Relaxed crystal structures

Sr2DySbO6 (P21/c), relaxed in r2SCAN:
{"group": "P2_1/c", "cell": {"a": 5.815, "b": 5.865, "c": 10.07, "beta": 125.04}, "sites": [["Sr", "4e", 0.2583, 0.0329, 0.7505], ["Dy", "2a", 0, 0, 0], ["Sb", "2d", 0.5, 0, 0.5], ["O", "4e", 0.1894, 0.02, 0.2651], ["O", "4e", 0.2683, 0.7007, 0.039], ["O", "4e", 0.3437, 0.2279, 0.0413]]}

K2PaSbO6 (Fm-3m), relaxed in r2SCAN:
{"group": "Fm-3m", "cell": {"a": 8.324}, "sites": [["K", "8c", 0.25, 0.25, 0.25], ["Pa", "4a", 0, 0, 0], ["Sb", "4b", 0.5, 0.5, 0.5], ["O", "24e", 0.2604, 0, 0]]}

NaAc2SbO6 (P21/c), relaxed in r2SCAN:
{"group": "P2_1/c", "cell": {"a": 5.839, "b": 5.986, "c": 10.148, "beta": 125.2}, "sites": [["Ac", "4e", 0.2597, 0.0469, 0.7491], ["Na", "2a", 0, 0, 0], ["Sb", "2d", 0.5, 0, 0.5], ["O", "4e", 0.1794, 0.0317, 0.2696], ["O", "4e", 0.2689, 0.687, 0.0437], ["O", "4e", 0.3695, 0.2269, 0.0523]]}

Sr2SmSbO6 (P21/c), relaxed in r2SCAN:
{"group": "P2_1/c", "cell": {"a": 5.859, "b": 5.948, "c": 10.159, "beta": 124.89}, "sites": [["Sr", "4e", 0.2602, 0.0388, 0.7503], ["Sm", "2a", 0, 0, 0], ["Sb", "2d", 0.5, 0, 0.5], ["O", "4e", 0.1846, 0.0268, 0.2691], ["O", "4e", 0.2714, 0.6933, 0.0429], ["O", "4e", 0.3582, 0.2276, 0.0473]]}

Ca2LuSbO6 (P21/c), relaxed in r2SCAN:
{"group": "P2_1/c", "cell": {"a": 5.563, "b": 5.753, "c": 9.725, "beta": 124.75}, "sites": [["Ca", "4e", 0.2636, 0.0524, 0.7493], ["Lu", "2a", 0, 0, 0], ["Sb", "2d", 0.5, 0, 0.5], ["O", "4e", 0.1574, 0.042, 0.2638], ["O", "4e", 0.2645, 0.6892, 0.0531], ["O", "4e", 0.3755, 0.2136, 0.0591]]}
